Relaxed structures from a DFT study of randomly placed interstitial N atoms in Mo (Im-3m); 6.0 per 100 lattice sites

They can include metastable forms, forms that only their symmetry keeps from distorting, and reference structures, such as a clean host or a free molecule. Many lattices were held, and may come from another functional. Learned potentials proposed many of the starting structures, and made any amorphous part.

A periodic cell (200 Mo and 12 N atoms), relaxed in PBEsol with the lattice free:
212
Lattice="-3.1795 -6.272 -12.6074 3.1819 -12.5265 6.2944 -14.2887 -1.5593 4.7188" pbc="T T T"
Mo -4.817 -7.76 -11.118
Mo -3.541 -9.355 -9.629
Mo -6.46 -9.38 -9.495
Mo -6.269 -6.248 -9.477
Mo -3.19 -6.238 -9.514
Mo -1.595 -14.088 -7.984
Mo -4.832 -10.972 -7.976
Mo -1.555 -10.932 -8.035
Mo -14.356 -7.817 -7.861
Mo -11.102 -7.758 -7.897
Mo -4.825 -7.782 -7.945
Mo -4.771 -4.688 -7.912
Mo -7.935 -10.942 -7.81
Mo -11.079 -10.846 -7.844
Mo -7.914 -7.838 -7.846
Mo -3.211 -9.407 -6.73
Mo -3.214 -12.566 -6.475
Mo -3.215 -15.599 -6.366
Mo -3.194 -6.283 -6.392
Mo -6.322 -15.63 -6.287
N -4.754 -14.061 -6.349
Mo -6.303 -12.568 -6.284
Mo -12.606 -12.164 -6.343
Mo -15.889 -9.395 -6.334
Mo -6.362 -9.416 -6.343
Mo -12.66 -9.229 -6.328
Mo -9.506 -6.27 -6.264
Mo -6.338 -6.282 -6.338
Mo -12.748 -6.196 -6.294
Mo -9.505 -9.366 -6.245
Mo -9.476 -12.518 -6.149
Mo -1.736 -10.893 -4.867
Mo -1.588 -17.193 -4.789
Mo -14.201 -14.11 -4.812
Mo -1.589 -14.119 -4.809
N -15.873 -10.951 -4.828
Mo -4.758 -10.895 -4.774
N -3.206 -9.379 -4.774
Mo -4.721 -7.878 -4.775
Mo -1.649 -7.854 -4.78
Mo -4.762 -4.769 -4.765
Mo -1.618 -4.727 -4.761
Mo -7.933 -17.268 -4.673
Mo -4.725 -17.206 -4.727
Mo -11.141 -14.086 -4.723
Mo -7.964 -14.123 -4.679
Mo -7.887 -10.958 -4.692
Mo -13.919 -10.87 -4.723
Mo -14.291 -7.765 -4.748
Mo -11.11 -7.803 -4.737
Mo -7.884 -7.85 -4.732
Mo -7.948 -4.742 -4.716
Mo -10.964 -10.92 -4.639
Mo -4.819 -14.15 -4.404
Mo -3.146 -12.526 -3.515
Mo -15.879 -9.384 -3.284
Mo -6.292 -6.285 -3.288
Mo -12.733 -15.687 -3.162
Mo -3.14 -15.698 -3.167
Mo -0.003 -15.669 -3.192
Mo -0.096 -12.578 -3.218
Mo -6.278 -9.438 -3.163
Mo -15.898 -6.251 -3.199
Mo -3.156 -6.26 -3.194
Mo -12.75 -6.227 -3.183
Mo -9.902 -18.764 -3.112
N -7.946 -18.772 -3.145
Mo -5.99 -18.782 -3.13
Mo -6.351 -15.691 -3.092
Mo -9.579 -15.633 -3.114
Mo -12.68 -12.515 -3.143
Mo -9.487 -12.523 -3.089
Mo -6.366 -12.531 -3.125
Mo -12.681 -9.356 -3.147
Mo -9.508 -9.377 -3.071
Mo -0.087 -9.355 -3.129
Mo -9.511 -6.333 -3.131
Mo -6.353 -3.18 -3.121
Mo -3.198 -3.177 -3.146
Mo -3.123 -9.397 -2.806
Mo -14.361 -14.1 -1.679
Mo -14.304 -10.912 -1.651
Mo -7.958 -17.267 -1.595
Mo -14.324 -17.218 -1.636
Mo -7.895 -14.14 -1.562
Mo -1.674 -14.115 -1.58
N -3.215 -12.602 -1.569
Mo -7.847 -10.965 -1.564
Mo -7.565 -7.888 -1.633
Mo -14.419 -7.789 -1.612
Mo -4.648 -7.837 -1.568
Mo -1.551 -7.763 -1.579
Mo -11.097 -4.745 -1.601
Mo -7.93 -4.698 -1.605
Mo -4.727 -4.68 -1.647
Mo -1.554 -4.666 -1.634
Mo -14.306 -4.649 -1.583
Mo -1.6 -1.562 -1.602
Mo -11.178 -17.164 -1.549
Mo -4.726 -17.205 -1.544
Mo -4.74 -14.097 -1.47
Mo -11.131 -14.043 -1.514
Mo -1.732 -11.079 -1.54
Mo -11.128 -11.008 -1.477
Mo -4.742 -11.038 -1.527
Mo -11.48 -7.836 -1.541
N -9.523 -7.842 -1.544
Mo -6.292 -6.204 -0.348
Mo -0.047 -15.727 -0.054
Mo -3.188 -6.196 -0.087
Mo 0.081 -6.189 -0.076
Mo -0.013 -3.097 -0.101
Mo -12.734 -18.774 -0.043
Mo -12.749 -15.655 -0.026
Mo -6.347 -15.695 0.015
Mo -3.187 -15.715 0.031
Mo -9.511 -15.643 0.005
Mo -0.085 -12.606 0.008
Mo -13.121 -12.527 -0.041
N -11.135 -12.524 0.025
Mo -9.154 -12.498 0.018
Mo -12.785 -9.393 0.015
Mo -6.261 -9.425 0.029
Mo -0.079 -9.365 0.039
Mo -9.466 -9.334 -0.013
Mo -12.707 -6.253 0.016
Mo -9.516 -6.321 -0.047
Mo -12.33 -3.175 -0.027
Mo -9.4 -3.179 0.038
Mo -6.331 -3.11 0.015
Mo -3.195 -3.105 -0.031
Mo -6.248 -12.556 0.072
Mo -3.14 -9.38 0.155
Mo -3.232 -12.612 0.391
Mo 1.238 -14.139 1.536
Mo -14.291 -7.787 1.526
Mo -1.597 -7.424 1.457
Mo -14.278 -4.65 1.498
Mo -1.662 -4.59 1.472
Mo -11.135 -17.168 1.573
Mo -7.933 -17.247 1.561
Mo -1.673 -14.262 1.622
Mo -11.15 -14.07 1.565
Mo -7.861 -14.143 1.588
Mo -11.12 -11.018 1.567
Mo 1.549 -11.012 1.553
Mo -7.865 -10.906 1.601
N -1.597 -9.372 1.566
Mo -11.105 -7.868 1.611
Mo -7.855 -7.782 1.641
Mo -4.81 -7.746 1.582
N -6.351 -6.244 1.61
Mo -11.033 -4.74 1.59
Mo -7.883 -4.722 1.592
Mo -4.823 -4.7 1.57
Mo -4.737 -1.574 1.559
Mo -4.794 -14.167 1.682
Mo -1.565 -11.321 1.682
Mo -4.783 -10.961 1.667
Mo -7.918 -1.536 1.652
Mo 0.047 -6.193 3.044
Mo -12.798 -15.67 3.104
Mo -9.477 -15.668 3.118
N -11.138 -12.565 3.083
Mo -13.121 -12.537 3.137
Mo -12.703 -9.389 3.127
Mo -9.488 -9.415 3.115
Mo -3.167 -9.405 3.1
Mo -0.008 -9.413 3.063
Mo -12.656 -6.253 3.126
Mo -12.689 -3.129 3.131
Mo -6.319 -15.723 3.175
Mo -9.163 -12.568 3.172
Mo -0.004 -12.578 3.212
Mo -6.229 -12.543 3.215
Mo -6.315 -9.382 3.23
Mo -9.501 -6.266 3.153
Mo -3.246 -6.201 3.153
Mo -9.521 -3.119 3.153
Mo -6.335 -3.096 3.195
Mo -3.171 -12.577 3.318
Mo -6.359 -6.272 3.561
Mo -1.592 -7.809 4.32
Mo -11.179 -11.052 4.618
Mo -11.116 -14.115 4.662
Mo -7.806 -14.137 4.725
Mo -1.583 -14.107 4.746
Mo -7.847 -10.988 4.737
Mo -1.579 -10.975 4.747
Mo 1.558 -10.943 4.693
Mo -11.035 -7.838 4.749
Mo -11.08 -4.65 4.677
Mo -4.727 -14.114 4.803
Mo -4.72 -10.96 4.802
Mo -7.963 -7.862 4.822
Mo -4.751 -7.85 4.772
N -11.1 -15.641 6.217
Mo -9.571 -9.799 6.245
Mo -12.684 -9.376 6.233
Mo -9.476 -12.656 6.276
Mo -6.33 -12.553 6.339
Mo 0.009 -12.483 6.286
N -9.503 -7.848 6.326
Mo -12.683 -6.167 6.257
Mo -3.139 -12.501 6.36
Mo -6.299 -9.424 6.361
Mo -11.122 -14.132 7.776
Mo -11.17 -11.024 7.823
Mo -7.921 -14.108 7.881
Mo -7.97 -10.968 7.888
Mo -9.654 -12.532 9.411
Mo -11.117 -14.075 10.959

A periodic cell (200 Mo and 12 N atoms), relaxed in PBEsol with the lattice free:
212
Lattice="-0.0034 -6.2934 -12.517 -12.6762 -6.3055 3.1318 -6.3478 12.6229 -6.2786" pbc="T T T"
Mo -7.944 4.793 -17.274
Mo -12.682 3.175 -15.66
Mo -9.533 3.213 -15.67
Mo -6.36 3.172 -15.662
Mo -6.31 6.281 -15.657
Mo -15.747 0.003 -15.638
Mo -12.701 0.046 -15.639
Mo -9.661 0.102 -15.626
N -4.726 0.099 -15.555
N -6.319 -2.966 -14.106
Mo -17.383 -1.612 -14.053
Mo -14.245 -1.58 -14.056
Mo -4.798 -1.496 -14.115
Mo -7.956 -1.448 -14.054
Mo -17.38 1.564 -14.064
Mo -14.251 1.587 -14.091
Mo -11.116 1.624 -14.078
Mo -7.948 1.637 -14.095
Mo -4.76 1.556 -14.08
Mo -11.086 4.749 -14.113
Mo -4.747 4.706 -14.083
Mo -7.918 4.757 -14.122
Mo -11.128 -1.529 -14.041
Mo -9.484 6.321 -12.559
Mo -15.442 -6.301 -12.469
Mo -3.208 -3.162 -12.475
Mo -15.799 -3.148 -12.475
Mo -9.559 -3.1 -12.469
Mo -3.183 -0.057 -12.495
Mo -15.828 -0.017 -12.514
Mo -12.68 0.023 -12.521
Mo -9.539 0.048 -12.503
Mo -6.384 0.052 -12.467
Mo -15.825 3.124 -12.534
Mo -12.664 3.169 -12.548
Mo -9.508 3.189 -12.546
Mo -6.334 3.169 -12.533
Mo -6.326 6.303 -12.55
Mo -12.677 -3.112 -12.437
Mo -12.571 -6.314 -12.135
Mo -6.383 -3.086 -12.147
Mo -7.923 -7.902 -10.951
Mo -1.598 -4.825 -10.978
Mo -17.426 1.545 -10.969
Mo -14.26 1.599 -10.984
Mo -11.086 1.615 -10.976
Mo -7.935 1.618 -10.962
Mo -4.791 1.553 -10.959
Mo -14.245 4.708 -10.988
Mo -11.068 4.746 -11.009
Mo -7.915 4.76 -10.997
Mo -4.771 4.762 -10.983
Mo -7.881 7.896 -10.983
Mo -14.241 -7.987 -10.887
Mo -11.043 -7.923 -10.9
Mo -4.801 -7.856 -10.944
Mo -14.231 -4.715 -10.867
Mo -11.071 -4.689 -10.893
Mo -7.968 -4.707 -10.884
Mo -4.801 -4.713 -10.896
Mo -1.603 -1.773 -10.913
Mo -4.761 -1.559 -10.895
Mo -14.26 -1.538 -10.928
Mo -11.121 -1.545 -10.903
Mo -7.985 -1.509 -10.881
Mo -3.199 3.112 -9.475
Mo -9.501 3.207 -9.452
Mo -12.637 -9.52 -9.351
Mo -9.468 -9.49 -9.377
Mo -9.494 -6.337 -9.389
Mo -6.361 -6.306 -9.402
Mo -3.197 -6.3 -9.376
Mo -9.548 -3.138 -9.355
Mo -15.857 0.026 -9.416
Mo -9.533 0.031 -9.376
Mo -6.389 0.018 -9.355
Mo -12.663 0.078 -9.446
Mo -18.98 3.123 -9.413
Mo -15.843 3.162 -9.428
Mo -12.668 3.202 -9.446
Mo -6.35 3.191 -9.441
Mo -12.625 6.282 -9.425
Mo -6.334 6.347 -9.419
Mo -9.47 6.363 -9.445
Mo -6.285 9.467 -9.375
Mo -12.638 -6.418 -9.276
Mo -12.734 -3.175 -9.32
Mo -3.176 -3.181 -9.332
Mo -15.815 -3.145 -9.334
Mo -6.373 -3.143 -9.273
Mo -3.221 -0.082 -9.319
Mo -11.082 -4.837 -7.852
Mo -7.964 1.647 -7.868
Mo -4.834 1.558 -7.854
Mo -14.288 1.747 -7.883
Mo -11.081 1.674 -7.897
Mo -14.241 4.777 -7.861
Mo -11.107 4.788 -7.881
Mo -7.966 4.817 -7.906
Mo -4.742 4.786 -7.919
Mo -7.912 7.955 -7.856
Mo -11.068 -7.965 -7.807
Mo -7.904 -7.901 -7.829
Mo -14.292 -5.163 -7.766
Mo -7.938 -4.77 -7.814
Mo -1.583 -4.751 -7.832
Mo -4.75 -4.739 -7.813
N -14.322 -3.19 -7.835
Mo -7.996 -1.605 -7.811
Mo -4.821 -1.583 -7.794
Mo -1.578 -1.618 -7.792
Mo -11.143 -1.539 -7.804
Mo -14.232 -1.216 -7.786
Mo -17.422 1.599 -7.847
Mo -17.324 4.712 -7.833
Mo -11.034 7.887 -7.836
Mo -12.67 0.421 -6.389
Mo -9.602 3.253 -6.364
Mo -6.438 3.308 -6.399
Mo -9.488 -6.392 -6.277
Mo -6.316 -6.341 -6.285
Mo -12.736 -3.556 -6.317
Mo -9.564 -3.258 -6.294
Mo -6.352 -3.227 -6.281
N -12.686 -1.569 -6.282
Mo -15.878 0.082 -6.289
Mo -15.844 3.192 -6.277
Mo -3.541 3.155 -6.317
Mo -12.709 3.314 -6.3
Mo -15.821 6.306 -6.25
Mo -12.682 6.359 -6.268
Mo -9.565 6.407 -6.319
Mo -6.343 6.373 -6.319
Mo -9.532 9.508 -6.305
Mo -6.287 9.466 -6.26
Mo -12.667 -9.554 -6.235
Mo -12.675 -6.52 -6.213
Mo -3.158 -3.13 -6.204
Mo -3.234 -0.054 -6.202
Mo -6.491 0.04 -6.244
Mo -9.49 0.051 -6.24
Mo -11.159 -1.556 -4.85
N -6.323 4.859 -4.922
Mo -11.08 -4.904 -4.765
Mo -8.019 1.975 -4.753
Mo -7.992 8.003 -4.752
Mo -11.058 -7.971 -4.687
Mo -7.908 -4.866 -4.7
Mo -4.698 -4.787 -4.734
Mo -8.058 -1.973 -4.682
Mo -14.2 -1.613 -4.735
N -3.179 -1.57 -4.677
Mo -5.13 -1.526 -4.718
Mo -1.218 -1.54 -4.669
N -8.007 -0.006 -4.721
Mo -17.43 1.608 -4.689
Mo -4.819 1.604 -4.707
Mo -14.294 1.675 -4.738
Mo -11.081 1.735 -4.741
Mo -17.373 4.715 -4.702
Mo -14.277 4.77 -4.7
Mo -11.216 4.823 -4.702
Mo -8.322 4.899 -4.748
Mo -14.249 7.894 -4.71
Mo -11.122 7.944 -4.706
Mo -14.349 -4.811 -4.627
Mo -4.338 4.891 -4.648
Mo -4.68 7.892 -4.64
Mo -6.326 3.342 -3.552
Mo -12.625 0.093 -3.529
Mo -6.686 6.353 -3.262
N -7.911 -3.406 -3.159
Mo -12.384 -3.282 -3.235
N -14.297 -3.129 -3.163
Mo -3.054 -3.07 -3.168
Mo -9.485 0.047 -3.155
Mo -3.228 -0.013 -3.178
Mo -15.798 0.076 -3.218
Mo -6.479 0.075 -3.157
Mo -9.502 -6.373 -3.131
Mo -12.623 -6.342 -3.132
Mo -5.962 -3.25 -3.119
Mo -9.845 -3.206 -3.09
Mo -3.095 3.127 -3.126
Mo -15.823 3.167 -3.105
Mo -12.7 3.22 -3.139
Mo -9.629 3.267 -3.113
Mo -18.665 6.294 -3.135
Mo -14.042 -1.578 -1.687
Mo -7.902 -4.828 -1.58
Mo -14.245 -4.669 -1.562
Mo -7.946 -1.948 -1.632
Mo -4.801 -1.554 -1.576
N -12.627 0.024 -1.581
N -8.017 0.026 -1.562
Mo -14.158 1.552 -1.575
Mo -11.139 1.607 -1.554
Mo -4.859 1.733 -1.613
Mo -7.912 2.004 -1.582
Mo -11.082 -4.82 -1.489
Mo -11.118 -1.498 -1.534
Mo -1.56 -1.523 -1.511
Mo -1.614 1.511 -1.533
Mo -6.527 0.017 -0.064
Mo -12.616 -6.301 0.037
Mo -12.648 -3.196 0.05
Mo -9.525 -3.177 0.01
Mo -6.319 -3.16 0.021
Mo -9.459 0.011 -0.034
Mo -3.587 0.044 -0.037
N -1.616 -0.022 0.007
Mo -11.026 -4.742 1.592

A periodic cell (200 Mo and 12 N atoms), relaxed in PBEsol with the lattice free:
212
Lattice="-0.0131 12.5699 6.3249 0.0006 6.2814 -12.6426 -15.7737 0.0128 0.0071" pbc="T T T"
Mo -12.756 6.393 -12.571
Mo -7.908 7.882 -11.156
Mo -14.258 7.945 -11.08
Mo -4.637 7.911 -11.119
Mo -1.553 7.864 -11.074
Mo -11.118 8.001 -11.037
Mo -6.257 6.313 -9.92
Mo -6.305 9.415 -9.552
Mo -9.515 6.344 -9.489
Mo -3.116 6.289 -9.543
Mo -0.02 6.294 -9.479
Mo -12.673 6.683 -9.467
Mo -9.483 9.441 -9.492
Mo -3.12 9.41 -9.508
Mo -0.006 9.456 -9.488
Mo -12.659 9.582 -9.489
Mo -3.115 12.529 -9.462
Mo -9.508 12.556 -9.462
N -12.701 4.724 -9.405
Mo -15.754 12.604 -9.447
Mo -6.332 12.543 -9.35
N -6.312 6.276 -8.001
Mo -7.87 7.796 -7.984
Mo -4.74 7.803 -7.966
Mo -4.719 10.939 -8.025
Mo -14.17 4.723 -7.919
Mo -11.078 4.728 -7.892
Mo -7.884 4.741 -7.946
Mo -1.596 4.736 -7.918
Mo -4.775 4.756 -7.932
Mo -14.247 7.914 -7.866
Mo -11.046 7.889 -7.881
Mo -1.575 7.854 -7.918
Mo -7.887 10.914 -7.945
Mo -14.225 11.033 -7.888
Mo -11.087 10.97 -7.941
Mo -1.555 10.99 -7.905
Mo -4.752 14.093 -7.871
Mo -1.561 14.114 -7.867
Mo -14.156 14.181 -7.904
Mo -11.013 14.134 -7.821
Mo -7.961 14.16 -7.815
Mo -6.335 9.367 -6.472
Mo -9.481 9.297 -6.357
Mo -3.116 9.401 -6.399
Mo -3.17 12.558 -6.382
Mo -6.359 3.206 -6.339
Mo -3.17 3.229 -6.331
Mo -9.505 6.245 -6.34
Mo -15.77 6.276 -6.325
Mo -12.635 6.306 -6.299
Mo -3.12 6.304 -6.342
Mo -12.634 9.412 -6.315
Mo -0.009 9.443 -6.313
Mo -9.471 12.179 -6.347
Mo -12.582 12.498 -6.346
Mo -6.352 12.536 -6.343
Mo -0.007 12.61 -6.257
N -9.448 14.141 -6.318
Mo -12.654 15.719 -6.275
Mo -6.292 15.725 -6.29
Mo -3.168 15.71 -6.322
Mo -0.041 18.839 -6.301
Mo -15.755 15.69 -6.206
Mo -9.488 16.091 -6.231
Mo -6.34 6.276 -6.08
Mo -4.748 10.985 -5.135
Mo -14.206 4.695 -4.757
Mo -11.067 4.712 -4.751
Mo -1.54 4.747 -4.758
Mo -7.971 7.873 -4.787
Mo -4.641 7.901 -4.827
Mo -11.055 10.902 -4.753
Mo -7.9 10.956 -4.786
Mo -1.592 10.995 -4.76
Mo -13.828 14.025 -4.756
Mo -10.874 14.049 -4.768
Mo -7.923 14.131 -4.767
Mo -4.876 14.126 -4.77
Mo -4.682 17.247 -4.777
Mo -7.907 17.38 -4.79
Mo -7.962 4.685 -4.743
Mo -4.635 4.814 -4.742
Mo -14.22 7.844 -4.727
Mo -11.082 7.823 -4.739
Mo -1.554 7.879 -4.744
Mo -14.2 10.96 -4.72
Mo -1.976 14.107 -4.7
N -0.014 14.144 -4.702
Mo -1.575 17.274 -4.723
Mo -14.185 17.321 -4.648
Mo -11.139 17.324 -4.54
Mo -6.255 9.452 -3.515
Mo -6.315 6.332 -3.449
Mo -12.603 3.162 -3.176
Mo -9.469 3.153 -3.16
Mo -0.027 3.17 -3.207
Mo -12.633 6.266 -3.162
Mo -9.489 6.271 -3.182
Mo -0.004 6.303 -3.164
Mo -3.132 6.359 -3.167
Mo -12.635 9.359 -3.155
Mo -9.471 9.377 -3.183
Mo -3.18 9.47 -3.164
Mo -0.029 9.452 -3.156
N -4.764 10.987 -3.152
Mo -12.542 12.394 -3.156
Mo -6.353 15.693 -3.197
Mo -3.246 15.747 -3.155
Mo -6.345 3.232 -3.148
Mo -3.124 3.243 -3.138
Mo -9.403 12.49 -3.146
Mo -6.294 12.522 -3.146
Mo -3.292 12.474 -3.12
Mo -0.034 12.6 -3.132
Mo -12.464 15.347 -3.141
Mo -0.056 15.622 -3.147
Mo -9.429 15.729 -3.141
Mo -10.982 10.931 -1.676
Mo -14.219 1.56 -1.644
Mo -7.895 1.61 -1.56
Mo -1.591 1.62 -1.577
Mo -11.079 1.669 -1.583
Mo -4.679 1.721 -1.621
Mo -14.208 4.72 -1.605
Mo -11.042 4.744 -1.59
Mo -7.873 4.782 -1.555
Mo -4.746 4.842 -1.574
Mo -1.57 4.753 -1.581
Mo -11.029 7.835 -1.588
Mo -14.215 7.858 -1.579
Mo -7.859 7.866 -1.578
Mo -1.586 7.871 -1.58
Mo -14.201 10.976 -1.569
Mo -1.628 10.986 -1.553
Mo -10.888 14.063 -1.578
Mo -7.873 14.119 -1.59
Mo -2.008 14.137 -1.574
N -0.043 14.129 -1.576
Mo -4.883 14.192 -1.557
N -6.304 6.311 -1.515
Mo -4.765 7.85 -1.522
N -6.357 9.35 -1.541
Mo -7.835 10.914 -1.535
Mo -13.848 14.072 -1.509
Mo -4.813 10.838 -1.186
Mo -0.08 12.598 -0.067
Mo -15.77 15.675 -0.07
N -7.874 0.092 -0.036
Mo -12.664 3.22 -0.013
Mo -9.509 3.23 -0.01
Mo -6.275 3.19 0.005
Mo -3.101 3.185 -0.007
Mo -0.003 3.168 -0.024
Mo -15.767 6.317 0.006
Mo -12.634 6.309 -0.004
Mo -9.494 6.295 0.023
Mo -3.11 6.281 0.031
Mo -12.636 9.403 -0.028
Mo -9.447 9.37 0.007
Mo -15.768 9.459 0.013
Mo -12.561 12.533 -0.015
Mo -9.391 12.569 -0.017
Mo -12.591 15.702 0.041
Mo -9.479 15.723 -0.024
Mo -9.829 0.171 0.085
Mo -3.099 9.346 0.065
Mo -3.261 12.53 0.091
Mo -6.303 12.602 0.11
Mo -6.334 6.268 0.426
Mo -6.369 9.323 0.44
Mo -11.011 10.952 1.22
Mo -11.006 14.168 1.541
Mo -7.936 4.677 1.614
Mo -4.684 4.677 1.582
Mo -1.55 4.725 1.582
Mo -14.215 4.784 1.575
Mo -11.075 4.776 1.574
Mo -1.529 7.836 1.619
Mo -14.194 7.917 1.603
Mo -11.064 7.859 1.588
Mo -1.606 10.943 1.585
Mo -7.898 10.991 1.641
Mo -14.237 11.061 1.601
N -4.778 12.59 1.617
Mo -14.199 14.115 1.633
Mo -7.913 14.17 1.609
Mo -1.65 14.21 1.566
Mo -4.783 14.547 1.593
Mo -4.664 7.739 1.698
Mo -7.974 7.822 1.737
Mo -4.675 10.633 1.776
Mo -12.27 12.541 3.12
Mo -6.278 12.602 3.134
Mo -3.282 12.62 3.138
Mo -0.4 12.58 3.122
Mo -12.624 6.371 3.163
Mo -3.097 9.342 3.243
Mo -15.756 9.44 3.207
Mo -12.549 9.478 3.179
Mo -9.482 9.491 3.212
N -10.914 10.992 3.184
N -14.214 12.616 3.164
Mo -9.402 12.567 3.17
Mo -6.363 9.392 3.342
Mo -4.674 10.953 4.747
Mo -1.586 10.97 4.781
Mo -14.244 11.067 4.752
Mo -7.858 11.113 4.812
Mo -11.185 11.061 5.129
Mo -5.931 12.629 6.177
Mo -3.065 12.588 6.284
